Relaxed structures from a DFT study of Sc in place of Al paired with O in place of N at the 180° domain wall on (11-20) in wurtzite AlN

They can include metastable forms and reference structures, such as a clean host or a free molecule. Learned potentials proposed many of the starting structures, and made any amorphous part.

The defect with the wall at one place (Al119N119OSc, charge +1), relaxed in r2SCAN+rVV10:
240
Lattice="9.9454 0 0 0 10.7515 0 -0.0003 2.6871 23.3518" pbc="T T T"
N 2.797 2.968 0.814
Al 4.711 2.979 0.818
N 7.768 2.969 0.815
Al 9.683 2.979 0.819
N 0.31 4.741 0.816
Al 2.225 4.73 0.819
N 5.282 4.742 0.815
Al 7.197 4.731 0.819
N 2.797 8.344 0.815
N 7.768 8.345 0.817
Al 4.712 8.355 0.819
Al 9.682 8.355 0.821
N 0.31 10.117 0.813
Al 2.225 10.106 0.818
N 5.283 10.117 0.815
Al 7.197 10.107 0.82
N 2.81 0.276 2.342
Al 4.699 0.274 2.337
N 7.781 0.276 2.347
Al 9.671 0.275 2.333
N 0.322 2.059 2.344
Al 2.212 2.061 2.335
N 5.295 2.059 2.345
Al 7.185 2.061 2.337
Al 4.699 5.65 2.337
Al 9.671 5.65 2.337
N 2.809 5.652 2.344
N 7.781 5.652 2.346
N 0.323 7.434 2.345
Al 2.212 7.436 2.337
N 5.295 7.434 2.346
Al 7.185 7.437 2.339
N 2.806 2.96 3.891
Al 4.703 2.961 3.889
N 7.779 2.96 3.894
Al 9.676 2.962 3.887
N 0.32 4.751 3.892
Al 2.217 4.751 3.889
N 5.292 4.751 3.894
Al 7.189 4.752 3.891
N 2.807 8.335 3.892
Al 4.704 8.336 3.891
N 7.779 8.336 3.896
Al 9.676 8.336 3.888
N 0.32 10.126 3.885
Al 2.218 10.126 3.885
N 5.294 10.126 3.894
Al 7.19 10.126 3.893
N 0.321 2.062 5.44
Al 2.219 2.064 5.433
N 5.293 2.063 5.444
Al 7.19 2.066 5.437
N 2.807 5.648 5.443
Al 4.705 5.648 5.438
N 7.78 5.649 5.446
Al 9.677 5.646 5.435
N 0.322 7.437 5.441
Al 2.219 7.438 5.435
N 5.295 7.439 5.446
Al 7.193 7.44 5.441
N 2.812 11.025 5.436
Al 4.708 11.023 5.436
Al 9.676 11.025 5.423
N 7.779 11.025 5.452
N 2.804 2.959 6.992
Al 4.7 2.964 6.98
N 7.78 2.959 6.997
Al 9.677 2.959 6.98
N 0.319 4.747 6.991
Al 2.216 4.75 6.982
N 5.293 4.752 6.996
Al 7.189 4.753 6.988
N 2.807 8.337 6.994
Al 4.705 8.335 6.986
N 7.785 8.337 7.001
Al 9.681 8.337 6.979
N 0.32 10.131 6.971
Al 2.218 10.127 6.969
N 5.302 10.125 6.999
Al 7.197 10.124 6.995
N 0.32 2.059 8.549
Al 2.214 2.064 8.536
N 5.294 2.062 8.54
Al 7.181 2.063 8.535
N 2.813 5.65 8.537
Al 4.702 5.651 8.54
N 7.779 5.654 8.549
Al 9.669 5.651 8.529
N 0.324 7.424 8.53
Al 2.215 7.427 8.532
N 5.307 7.438 8.544
Al 7.194 7.444 8.547
N 2.832 11.031 8.524
Al 4.717 11.032 8.526
Al 9.674 11.021 8.512
N 7.776 11.024 8.579
Al 9.672 3.023 10.044
N 0.373 10.059 9.973
Al 2.26 10.064 9.997
N 2.793 2.982 10.065
Al 4.718 2.992 10.054
N 7.747 2.96 10.072
Al 2.219 4.749 10.061
Al 7.191 4.739 10.068
N 0.306 4.771 10.068
N 5.28 4.751 10.078
N 2.824 8.317 10.068
Al 4.734 8.326 10.072
Al 9.687 8.325 10.052
N 7.763 8.364 10.096
N 5.292 10.133 10.117
Al 7.181 10.123 10.106
Al 4.712 10.988 11.647
Al 2.881 2.139 11.713
N 4.821 2.07 11.698
Al 7.879 2.098 11.715
N 9.778 2.21 11.718
N 2.323 5.646 11.716
N 7.3 5.648 11.714
Al 0.406 5.665 11.721
Al 5.382 5.657 11.722
Al 2.899 7.406 11.715
N 4.815 7.425 11.718
Al 7.871 7.412 11.718
N 9.785 7.436 11.716
Sc 0.39 11.039 11.734
N 2.611 10.996 11.66
O 7.638 11.008 11.685
Al 5.394 2.948 13.246
N 7.282 2.944 13.247
N 4.801 4.736 13.247
Al 5.394 8.319 13.249
N 7.279 8.337 13.24
Al 0.416 3.011 13.284
N 2.305 2.967 13.263
Al 2.911 4.758 13.255
Al 7.878 4.751 13.251
N 9.767 4.778 13.269
Al 0.414 8.281 13.286
N 2.303 8.307 13.256
Al 2.893 10.065 13.333
N 4.791 10.101 13.267
Al 7.893 10.088 13.303
N 9.753 10.041 13.398
Al 2.903 2.062 14.818
N 4.797 2.058 14.794
Al 7.877 2.063 14.815
N 9.774 2.06 14.806
Al 0.418 5.64 14.833
N 2.316 5.636 14.809
Al 5.387 5.636 14.809
N 7.281 5.637 14.8
Al 2.907 7.419 14.823
N 4.802 7.431 14.8
Al 7.872 7.426 14.815
N 9.766 7.414 14.832
N 2.304 11.021 14.816
Al 5.387 11.024 14.805
N 7.28 11.024 14.789
Al 0.409 11.016 14.876
N 4.801 10.125 16.349
Al 0.415 2.954 16.374
N 2.312 2.952 16.358
Al 5.386 2.954 16.359
N 7.284 2.953 16.352
Al 2.904 4.743 16.367
N 4.799 4.744 16.354
Al 7.872 4.746 16.362
N 9.77 4.739 16.366
Al 0.411 8.329 16.376
N 2.312 8.332 16.355
Al 5.386 8.329 16.36
N 7.284 8.333 16.351
Al 2.905 10.121 16.38
Al 7.87 10.122 16.37
N 9.765 10.121 16.399
N 4.799 2.059 17.904
Al 0.414 5.642 17.92
N 2.312 5.643 17.907
Al 5.387 5.643 17.912
N 7.285 5.644 17.904
Al 2.901 7.434 17.916
N 4.798 7.435 17.904
Al 7.873 7.435 17.914
N 9.771 7.432 17.915
Al 0.415 11.021 17.939
N 2.313 11.021 17.914
Al 5.386 11.02 17.913
N 7.281 11.022 17.906
Al 2.902 12.812 17.918
Al 7.873 12.812 17.915
N 9.77 12.809 17.914
Al 0.416 2.958 19.466
N 2.313 2.957 19.459
Al 5.389 2.958 19.46
N 7.285 2.957 19.457
Al 2.903 4.748 19.462
N 4.8 4.748 19.457
Al 7.875 4.748 19.461
N 9.772 4.748 19.462
Al 0.415 8.332 19.467
N 2.313 8.332 19.459
Al 5.389 8.332 19.46
N 7.285 8.332 19.456
Al 2.904 10.122 19.468
N 4.8 10.123 19.457
Al 7.874 10.123 19.464
N 9.77 10.122 19.473
Al 0.42 5.648 21.017
N 2.31 5.649 21.007
Al 5.393 5.647 21.013
N 7.283 5.65 21.006
Al 2.907 7.434 21.015
N 4.797 7.432 21.006
Al 7.879 7.434 21.015
N 9.769 7.431 21.011
Al 0.42 11.024 21.023
N 2.311 11.026 21.01
Al 5.393 11.023 21.015
N 7.282 11.026 21.007
Al 2.907 12.81 21.016
N 4.797 12.808 21.006
Al 7.879 12.81 21.015
N 9.769 12.808 21.009
Al 0.408 2.978 22.534
N 2.323 2.967 22.536
Al 5.381 2.978 22.532
N 7.295 2.967 22.537
Al 2.895 4.729 22.533
N 4.81 4.74 22.536
Al 7.867 4.73 22.533
N 9.781 4.74 22.538
N 2.323 8.342 22.537
N 7.295 8.343 22.536
Al 0.408 8.353 22.535
Al 5.381 8.353 22.532
Al 2.895 10.104 22.535
N 4.81 10.116 22.537
Al 7.867 10.105 22.535
N 9.781 10.115 22.542

The defect with the wall at one place (Al119N119OSc, charge +1), relaxed in r2SCAN+rVV10:
240
Lattice="9.9454 0 0 0 10.7515 0 -0.0003 2.6871 23.3518" pbc="T T T"
N 2.805 2.968 0.817
Al 4.719 2.979 0.821
N 7.776 2.968 0.817
Al 9.691 2.979 0.82
N 0.318 4.741 0.817
Al 2.233 4.73 0.821
N 5.29 4.742 0.818
Al 7.205 4.731 0.821
N 2.805 8.344 0.818
N 7.776 8.344 0.819
Al 4.72 8.354 0.822
Al 9.691 8.354 0.822
N 0.318 10.116 0.813
Al 2.233 10.106 0.819
N 5.291 10.117 0.817
Al 7.204 10.106 0.821
N 2.818 0.276 2.344
Al 4.707 0.274 2.339
N 7.789 0.276 2.348
Al 9.679 0.274 2.332
N 0.331 2.058 2.345
Al 2.221 2.06 2.338
N 5.303 2.058 2.348
Al 7.193 2.061 2.339
Al 4.707 5.649 2.34
Al 9.679 5.649 2.338
N 2.817 5.651 2.347
N 7.789 5.651 2.348
N 0.331 7.433 2.345
Al 2.221 7.435 2.339
N 5.303 7.434 2.349
Al 7.193 7.436 2.341
N 2.815 2.959 3.894
Al 4.711 2.96 3.892
N 7.787 2.959 3.897
Al 9.684 2.96 3.889
N 0.328 4.75 3.892
Al 2.225 4.75 3.892
N 5.301 4.75 3.897
Al 7.197 4.75 3.893
N 2.815 8.334 3.895
Al 4.712 8.334 3.894
N 7.787 8.334 3.899
Al 9.684 8.334 3.889
N 0.328 10.124 3.882
Al 2.226 10.125 3.887
N 5.301 10.125 3.896
Al 7.197 10.125 3.892
N 0.33 2.06 5.441
Al 2.228 2.062 5.436
N 5.302 2.062 5.448
Al 7.198 2.063 5.439
N 2.816 5.646 5.447
Al 4.713 5.646 5.441
N 7.788 5.646 5.45
Al 9.686 5.644 5.436
N 0.329 7.434 5.44
Al 2.226 7.437 5.438
Al 7.2 7.437 5.442
N 2.82 11.024 5.439
Al 4.715 11.022 5.439
Al 9.684 11.024 5.417
N 5.302 7.438 5.45
N 7.786 11.023 5.45
N 2.815 2.957 6.997
Al 4.711 2.96 6.989
N 7.791 2.955 7.001
Al 9.689 2.955 6.983
N 0.33 4.741 6.989
Al 2.228 4.748 6.989
N 5.302 4.749 7
Al 7.198 4.748 6.991
N 2.815 8.336 6.998
Al 4.713 8.332 6.993
N 7.79 8.334 7.005
Al 9.69 8.332 6.98
N 0.328 10.126 6.958
Al 2.226 10.126 6.973
N 5.308 10.124 7.002
Al 7.2 10.121 6.99
Al 2.229 2.066 8.539
N 5.305 2.064 8.549
Al 7.196 2.064 8.536
N 2.821 5.642 8.547
Al 4.715 5.644 8.543
Al 9.681 5.64 8.523
N 0.328 7.414 8.524
Al 2.225 7.426 8.533
Al 7.198 7.431 8.541
N 2.833 11.028 8.53
Al 4.721 11.03 8.532
Al 9.686 11.016 8.49
N 0.327 2.06 8.553
N 7.783 5.639 8.555
N 5.305 7.44 8.554
N 7.783 11.02 8.575
N 0.368 10.031 9.939
Al 2.244 10.084 10.024
N 7.784 2.94 10.11
N 2.832 2.974 10.091
Al 4.716 2.964 10.092
Al 9.679 3.002 10.079
N 5.307 4.744 10.106
Al 7.193 4.748 10.107
N 0.328 4.775 10.085
Al 2.22 4.762 10.097
N 2.829 8.318 10.099
Al 4.712 8.319 10.105
N 7.785 8.344 10.118
Al 9.682 8.289 10.068
N 5.29 10.132 10.126
Al 7.172 10.099 10.079
N 5.28 2.026 11.636
Al 2.252 2.132 11.636
Al 7.189 2.065 11.633
N 0.338 2.229 11.642
N 7.778 5.646 11.637
N 2.799 5.651 11.641
Al 4.716 5.659 11.63
Al 9.695 5.664 11.633
N 0.311 7.439 11.637
Al 2.229 7.416 11.633
N 5.287 7.424 11.637
Al 7.197 7.404 11.637
N 2.645 11.027 11.644
Al 4.636 11.04 11.628
Sc 0.055 11.014 11.66
O 7.745 11.016 11.658
N 7.305 2.947 13.261
Al 0.439 3.03 13.315
N 2.356 2.979 13.296
Al 5.377 2.973 13.286
Al 2.913 4.747 13.291
N 4.826 4.74 13.267
Al 7.876 4.729 13.28
N 9.788 4.771 13.289
Al 0.411 8.297 13.317
N 2.321 8.33 13.28
N 7.285 8.344 13.265
Al 5.365 8.35 13.271
Al 2.873 10.092 13.308
N 4.78 10.125 13.252
Al 7.884 10.071 13.34
N 9.746 10.042 13.41
Al 2.916 2.061 14.824
N 4.804 2.056 14.807
Al 7.888 2.063 14.811
N 9.78 2.059 14.806
Al 0.429 5.644 14.83
Al 5.398 5.646 14.806
N 7.286 5.642 14.802
N 2.32 5.65 14.815
Al 2.913 7.432 14.819
N 4.803 7.436 14.801
Al 7.877 7.426 14.812
N 9.765 7.412 14.836
N 2.31 11.026 14.819
Al 5.381 11.024 14.802
N 7.275 11.03 14.795
Al 0.423 11.022 14.874
Al 0.424 2.957 16.378
N 2.32 2.957 16.364
Al 5.397 2.958 16.367
N 7.294 2.955 16.353
Al 2.912 4.748 16.371
N 4.808 4.749 16.354
Al 7.882 4.748 16.366
N 9.779 4.742 16.367
Al 0.417 8.332 16.38
N 2.316 8.334 16.36
Al 5.393 8.332 16.363
N 7.29 8.333 16.353
Al 2.908 10.122 16.378
N 4.805 10.125 16.35
Al 7.875 10.123 16.375
N 9.77 10.124 16.398
Al 2.909 2.062 17.921
N 4.806 2.061 17.907
Al 7.88 2.062 17.916
Al 0.422 5.644 17.921
N 2.32 5.646 17.911
Al 5.394 5.645 17.913
N 7.292 5.646 17.906
Al 2.907 7.437 17.918
N 4.805 7.437 17.906
Al 7.88 7.437 17.916
N 9.777 7.433 17.918
Al 0.422 11.022 17.939
N 2.32 11.023 17.916
Al 5.391 11.022 17.914
N 7.287 11.024 17.909
N 9.778 12.811 17.915
Al 0.424 2.96 19.468
N 2.321 2.958 19.463
Al 5.396 2.959 19.463
N 7.293 2.958 19.459
Al 2.911 4.749 19.465
N 4.808 4.75 19.459
Al 7.882 4.749 19.463
N 9.779 4.749 19.464
Al 0.423 8.333 19.469
N 2.32 8.334 19.462
Al 5.396 8.334 19.462
N 7.292 8.334 19.459
Al 2.911 10.123 19.468
N 4.807 10.125 19.459
Al 7.881 10.124 19.466
N 9.777 10.123 19.474
Al 0.428 5.648 21.019
Al 5.401 5.648 21.015
N 2.318 5.651 21.01
N 7.29 5.651 21.008
Al 2.915 7.435 21.018
N 4.804 7.433 21.008
Al 7.887 7.435 21.017
N 9.776 7.432 21.012
Al 0.428 11.024 21.024
N 2.318 11.026 21.012
Al 5.401 11.024 21.016
N 7.29 11.027 21.01
Al 2.915 12.811 21.018
N 4.805 12.809 21.008
Al 7.887 12.811 21.017
N 9.777 12.808 21.011
Al 0.417 2.979 22.535
N 2.331 2.968 22.539
Al 5.389 2.978 22.535
N 7.303 2.967 22.539
Al 2.903 4.73 22.535
N 4.818 4.741 22.538
Al 7.875 4.73 22.535
N 9.789 4.74 22.54
N 2.331 8.343 22.54
N 7.303 8.343 22.539
Al 0.416 8.353 22.537
Al 5.389 8.353 22.535
Al 2.903 10.105 22.537
N 4.817 10.116 22.539
Al 7.874 10.105 22.536
N 9.789 10.115 22.543

The defect with the wall at one place (Al119N119OSc, charge +1), relaxed in r2SCAN+rVV10:
240
Lattice="9.9454 0 0 0 10.7515 0 -0.0003 2.6871 23.3518" pbc="T T T"
N 2.806 2.967 0.817
Al 4.72 2.979 0.822
N 7.777 2.967 0.818
Al 9.692 2.979 0.82
N 0.319 4.741 0.817
Al 2.234 4.73 0.821
N 5.292 4.742 0.818
Al 7.206 4.73 0.821
N 2.806 8.343 0.818
N 7.777 8.343 0.818
Al 4.721 8.355 0.823
Al 9.692 8.354 0.821
N 0.319 10.117 0.814
Al 2.234 10.105 0.82
N 5.292 10.118 0.818
Al 7.206 10.106 0.821
N 2.817 0.275 2.346
Al 4.706 0.273 2.34
N 7.788 0.275 2.349
Al 9.679 0.273 2.334
N 0.33 2.058 2.346
Al 2.22 2.06 2.339
N 5.303 2.058 2.349
Al 7.192 2.06 2.34
Al 4.706 5.649 2.341
Al 9.679 5.649 2.339
N 2.817 5.65 2.348
N 7.789 5.651 2.349
N 0.33 7.433 2.346
Al 2.22 7.435 2.34
N 5.303 7.434 2.35
Al 7.192 7.435 2.341
N 2.812 2.958 3.896
Al 4.709 2.959 3.894
N 7.785 2.958 3.898
Al 9.682 2.959 3.891
N 0.326 4.749 3.894
Al 2.223 4.749 3.893
Al 7.195 4.75 3.894
N 5.299 4.75 3.898
N 2.812 8.333 3.897
Al 4.709 8.334 3.895
N 7.785 8.334 3.899
Al 9.682 8.333 3.89
N 0.326 10.124 3.886
Al 2.224 10.124 3.89
N 5.299 10.125 3.898
Al 7.195 10.124 3.893
N 0.325 2.06 5.444
Al 2.223 2.061 5.439
Al 7.194 2.063 5.441
N 2.812 5.645 5.449
Al 4.709 5.645 5.443
Al 9.683 5.643 5.438
N 0.326 7.434 5.442
Al 2.223 7.436 5.44
Al 7.196 7.436 5.442
N 2.814 11.022 5.444
Al 4.71 11.021 5.44
Al 9.681 11.023 5.422
N 5.298 2.061 5.45
N 7.785 5.645 5.451
N 5.298 7.437 5.452
N 7.783 11.023 5.451
N 2.809 2.955 6.999
Al 4.705 2.958 6.991
N 7.784 2.954 7.004
Al 9.682 2.955 6.986
N 0.325 4.742 6.993
Al 2.223 4.747 6.991
N 5.297 4.748 7.001
Al 7.193 4.747 6.991
N 2.81 8.334 7
Al 4.707 8.332 6.994
N 7.784 8.334 7.005
Al 9.683 8.331 6.982
N 0.322 10.124 6.968
Al 2.22 10.124 6.981
N 5.3 10.125 7.004
Al 7.194 10.122 6.986
Al 2.219 2.064 8.543
Al 7.189 2.064 8.541
N 2.814 5.643 8.549
Al 4.709 5.642 8.546
Al 9.679 5.641 8.529
N 0.322 7.419 8.529
Al 2.22 7.429 8.539
Al 7.193 7.429 8.542
N 2.812 11.025 8.541
Al 4.698 11.027 8.535
Al 9.685 11.015 8.501
N 0.317 2.059 8.554
N 5.297 2.06 8.553
N 7.781 5.639 8.555
N 5.3 7.437 8.555
N 7.779 11.019 8.573
N 0.354 10.054 9.983
Al 7.13 10.085 10.041
N 7.779 2.934 10.117
N 2.812 2.964 10.095
Al 4.698 2.963 10.087
Al 9.685 2.998 10.082
N 5.298 4.746 10.107
Al 7.192 4.75 10.1
N 0.321 4.776 10.092
Al 2.22 4.758 10.095
N 2.812 8.317 10.103
Al 4.698 8.314 10.101
N 7.778 8.342 10.117
Al 9.685 8.295 10.072
Al 2.235 10.101 10.063
N 5.266 10.129 10.116
N 5.27 2.046 11.658
Al 2.236 2.107 11.664
Al 7.129 2.12 11.663
N 0.362 2.207 11.659
N 2.81 5.646 11.657
Al 4.701 5.641 11.661
N 7.789 5.64 11.656
Al 9.681 5.649 11.66
N 0.323 7.439 11.654
Al 2.217 7.431 11.66
N 5.301 7.429 11.656
Al 7.187 7.419 11.661
N 2.733 11.023 11.661
Al 4.644 11.02 11.664
O 7.637 11.017 11.661
Sc 9.755 11.024 11.666
N 7.776 2.942 13.184
N 2.807 2.979 13.204
Al 4.71 2.988 13.2
Al 9.7 3.02 13.213
Al 2.228 4.743 13.196
N 5.297 4.74 13.186
Al 7.207 4.729 13.191
N 0.31 4.775 13.208
N 2.807 8.326 13.192
Al 4.709 8.334 13.186
N 7.778 8.344 13.179
Al 9.702 8.308 13.216
Al 2.246 10.085 13.236
N 5.261 10.119 13.185
Al 7.14 10.059 13.238
N 0.342 10.044 13.321
Al 7.881 2.036 14.84
Al 2.911 2.055 14.845
N 4.826 2.063 14.825
N 9.796 2.052 14.823
N 7.307 5.645 14.821
N 2.337 5.655 14.832
Al 5.392 5.661 14.834
Al 2.911 7.414 14.843
N 4.828 7.429 14.823
Al 7.872 7.409 14.843
N 9.777 7.415 14.846
N 2.36 11.04 14.843
N 7.299 11.024 14.807
Al 5.368 11.05 14.844
Al 0.423 5.667 14.855
Al 0.447 11.043 14.892
Al 0.434 2.962 16.367
N 2.323 2.965 16.363
Al 5.408 2.963 16.362
N 7.299 2.957 16.354
Al 2.921 4.749 16.364
N 4.811 4.746 16.357
Al 7.892 4.745 16.36
N 9.781 4.741 16.365
Al 0.431 8.337 16.365
N 2.323 8.34 16.356
Al 5.405 8.334 16.361
N 7.295 8.339 16.354
Al 2.926 10.123 16.375
N 4.814 10.121 16.361
Al 7.892 10.121 16.362
N 9.779 10.124 16.384
Al 2.917 2.063 17.92
N 4.814 2.063 17.906
Al 7.89 2.062 17.918
N 9.787 2.062 17.91
Al 0.429 5.646 17.92
N 2.327 5.647 17.909
Al 5.402 5.647 17.915
N 7.299 5.646 17.904
Al 2.914 7.438 17.917
N 4.812 7.438 17.906
Al 7.889 7.437 17.916
N 9.786 7.437 17.91
Al 0.43 11.023 17.934
N 2.328 11.023 17.915
Al 5.403 11.024 17.92
N 7.299 11.022 17.904
Al 0.43 2.96 19.465
N 2.327 2.959 19.462
Al 5.402 2.959 19.462
N 7.299 2.958 19.458
Al 7.888 4.75 19.461
Al 2.916 4.75 19.463
N 4.813 4.75 19.459
N 9.785 4.75 19.462
Al 0.429 8.334 19.465
N 2.326 8.335 19.46
Al 5.401 8.334 19.462
N 7.299 8.334 19.458
Al 2.917 10.125 19.468
N 4.814 10.126 19.461
Al 7.887 10.125 19.463
N 9.784 10.124 19.469
Al 0.432 5.649 21.017
Al 5.405 5.649 21.016
N 2.322 5.651 21.009
N 7.295 5.65 21.007
Al 2.919 7.435 21.017
N 4.809 7.434 21.008
Al 7.891 7.435 21.016
N 9.781 7.433 21.01
Al 0.432 11.025 21.022
N 2.323 11.027 21.012
Al 5.405 11.025 21.018
N 7.295 11.026 21.008
Al 2.919 12.811 21.017
N 4.809 12.809 21.008
Al 7.891 12.811 21.016
N 9.781 12.809 21.009
Al 0.419 2.979 22.534
N 2.334 2.967 22.539
Al 5.391 2.979 22.535
N 7.306 2.967 22.539
Al 2.906 4.73 22.535
N 4.821 4.741 22.539
Al 7.877 4.73 22.534
N 9.792 4.741 22.539
N 2.334 8.343 22.54
N 7.306 8.342 22.539
Al 0.419 8.354 22.536
Al 5.391 8.354 22.535
Al 2.906 10.105 22.537
N 4.821 10.117 22.54
Al 7.877 10.105 22.535
N 9.792 10.116 22.541

The defect with the wall at one place (Al119N119OSc, charge +1), relaxed in r2SCAN+rVV10:
240
Lattice="9.9454 0 0 0 10.7515 0 -0.0003 2.6871 23.3518" pbc="T T T"
N 2.805 2.967 0.817
Al 4.72 2.979 0.821
N 7.777 2.968 0.818
Al 9.692 2.979 0.82
N 0.319 4.741 0.817
Al 2.234 4.73 0.821
N 5.291 4.742 0.818
Al 7.206 4.731 0.821
N 2.805 8.343 0.818
N 7.777 8.343 0.819
Al 4.72 8.354 0.822
Al 9.692 8.355 0.821
N 0.319 10.117 0.814
Al 2.234 10.106 0.82
N 5.291 10.117 0.817
Al 7.205 10.106 0.821
N 2.817 0.275 2.346
Al 4.706 0.274 2.34
N 7.788 0.275 2.349
Al 9.678 0.274 2.334
N 0.33 2.058 2.346
Al 2.22 2.06 2.339
N 5.302 2.058 2.349
Al 7.192 2.06 2.34
Al 4.706 5.649 2.341
Al 9.679 5.649 2.339
N 2.816 5.651 2.348
N 7.789 5.651 2.349
N 0.33 7.433 2.346
Al 2.22 7.435 2.34
N 5.302 7.434 2.35
Al 7.192 7.436 2.341
N 2.812 2.958 3.896
Al 4.708 2.96 3.894
N 7.784 2.959 3.898
Al 9.682 2.96 3.89
N 0.325 4.75 3.894
Al 2.223 4.749 3.893
N 5.298 4.751 3.898
Al 7.195 4.75 3.894
N 2.812 8.334 3.897
Al 4.709 8.334 3.895
N 7.784 8.334 3.899
Al 9.682 8.334 3.89
N 0.326 10.125 3.886
Al 2.223 10.124 3.889
N 5.298 10.126 3.897
Al 7.194 10.125 3.893
N 0.325 2.061 5.444
Al 2.223 2.062 5.439
N 5.297 2.062 5.45
Al 7.194 2.064 5.441
N 2.812 5.646 5.448
Al 4.709 5.646 5.443
Al 9.682 5.644 5.438
N 0.325 7.435 5.443
Al 2.223 7.437 5.44
Al 7.195 7.437 5.443
N 2.813 11.022 5.444
Al 4.71 11.022 5.44
Al 9.681 11.023 5.422
N 7.784 5.646 5.451
N 5.298 7.438 5.452
N 7.782 11.024 5.451
N 2.809 2.956 6.999
Al 4.705 2.959 6.991
N 7.784 2.956 7.004
Al 9.682 2.957 6.985
N 0.324 4.743 6.993
Al 2.223 4.748 6.991
N 5.297 4.749 7.002
Al 7.192 4.749 6.992
N 2.809 8.335 7
Al 4.707 8.333 6.995
N 7.784 8.335 7.006
Al 9.683 8.332 6.982
N 0.322 10.125 6.967
Al 2.22 10.124 6.981
N 5.3 10.126 7.004
Al 7.193 10.123 6.987
Al 2.219 2.064 8.542
Al 7.188 2.066 8.54
N 2.814 5.644 8.549
Al 4.709 5.643 8.546
Al 9.679 5.642 8.529
N 0.321 7.42 8.53
Al 2.22 7.43 8.539
Al 7.193 7.431 8.543
N 2.812 11.025 8.54
Al 4.698 11.029 8.534
Al 9.685 11.016 8.5
N 0.317 2.061 8.554
N 5.296 2.062 8.553
N 7.78 5.641 8.556
N 5.299 7.438 8.556
N 7.778 11.021 8.574
N 0.355 10.055 9.981
Al 7.132 10.091 10.048
N 7.778 2.938 10.116
N 2.812 2.965 10.095
Al 4.698 2.964 10.089
Al 9.685 2.997 10.084
N 5.298 4.747 10.108
N 0.32 4.776 10.092
Al 2.219 4.759 10.097
Al 7.192 4.753 10.103
N 2.812 8.317 10.104
Al 4.699 8.314 10.104
N 7.779 8.346 10.118
Al 9.685 8.294 10.075
Al 2.237 10.101 10.062
N 5.267 10.129 10.116
Al 2.238 2.109 11.658
N 5.267 2.051 11.66
Al 7.132 2.123 11.658
N 0.356 2.206 11.66
N 2.805 5.641 11.66
Al 4.703 5.64 11.658
N 7.785 5.639 11.66
Al 9.684 5.647 11.659
N 0.317 7.446 11.661
Al 2.219 7.433 11.659
N 5.297 7.434 11.66
Al 7.189 7.425 11.659
N 2.729 11.018 11.661
Al 4.647 11.019 11.659
O 7.637 11.018 11.66
Sc 9.763 11.017 11.664
N 7.785 2.941 13.201
N 2.818 2.97 13.222
Al 4.698 2.966 13.234
Al 9.684 3 13.239
N 5.304 4.743 13.209
Al 7.191 4.749 13.22
N 0.327 4.772 13.225
Al 2.218 4.757 13.225
N 2.818 8.32 13.216
Al 4.697 8.316 13.219
N 7.785 8.347 13.201
N 5.273 10.125 13.204
Al 9.684 8.297 13.251
N 0.366 10.048 13.346
Al 2.237 10.098 13.264
Al 7.131 10.085 13.282
Al 2.233 2.048 14.749
N 0.313 2.055 14.745
N 5.298 2.053 14.743
N 7.776 5.645 14.744
N 2.811 5.652 14.748
Al 4.723 5.663 14.746
N 5.297 7.428 14.741
Al 7.206 7.407 14.749
N 7.783 11.027 14.726
Al 7.206 2.043 14.751
Al 9.691 5.659 14.764
N 0.315 7.41 14.771
Al 2.23 7.41 14.755
N 2.812 11.039 14.758
Al 9.707 11.038 14.796
Al 4.712 11.05 14.758
Al 0.421 2.978 16.397
N 2.334 2.966 16.378
Al 5.394 2.977 16.391
N 7.311 2.961 16.375
Al 2.91 4.729 16.389
N 4.826 4.74 16.375
Al 7.876 4.726 16.394
N 9.789 4.735 16.386
N 2.335 8.346 16.377
Al 5.392 8.35 16.388
N 7.309 8.338 16.372
Al 0.419 8.355 16.399
Al 2.911 10.106 16.398
N 4.829 10.116 16.375
Al 7.873 10.1 16.398
N 9.78 10.117 16.409
Al 2.919 2.06 17.912
Al 0.433 5.647 17.914
N 2.324 5.65 17.907
Al 5.405 5.647 17.911
N 7.295 5.649 17.909
Al 2.918 7.435 17.911
N 4.809 7.433 17.907
Al 7.893 7.433 17.912
N 9.782 7.432 17.914
Al 0.434 11.025 17.929
N 2.324 11.026 17.913
Al 5.404 11.024 17.914
N 7.293 11.026 17.909
N 4.809 12.809 17.907
Al 7.893 12.81 17.914
N 9.783 12.808 17.913
Al 0.43 2.96 19.466
N 2.327 2.958 19.459
Al 5.402 2.959 19.463
N 7.299 2.957 19.458
Al 2.916 4.749 19.463
Al 7.889 4.749 19.464
N 4.813 4.75 19.457
N 9.786 4.75 19.46
Al 0.43 8.334 19.468
N 2.327 8.333 19.459
Al 5.402 8.334 19.463
N 7.299 8.333 19.456
Al 2.917 10.123 19.467
N 4.813 10.126 19.459
Al 7.889 10.124 19.466
N 9.785 10.125 19.468
Al 0.432 5.648 21.017
Al 5.405 5.648 21.015
N 2.322 5.65 21.008
N 7.295 5.65 21.008
Al 2.919 7.435 21.016
N 4.809 7.433 21.007
Al 7.891 7.435 21.015
N 9.781 7.433 21.01
Al 0.432 11.024 21.021
N 2.323 11.026 21.01
Al 5.405 11.024 21.016
N 7.294 11.026 21.008
Al 2.919 12.811 21.015
N 4.809 12.809 21.007
Al 7.891 12.811 21.016
N 9.781 12.809 21.009
Al 0.419 2.979 22.534
N 2.334 2.967 22.538
Al 5.391 2.978 22.535
N 7.306 2.967 22.539
Al 2.905 4.73 22.534
N 4.82 4.741 22.538
Al 7.877 4.73 22.535
N 9.792 4.741 22.539
N 2.334 8.342 22.539
N 7.306 8.342 22.538
Al 0.419 8.354 22.536
Al 5.391 8.354 22.535
Al 2.906 10.105 22.536
N 4.82 10.117 22.539
Al 7.877 10.105 22.536
N 9.792 10.116 22.541
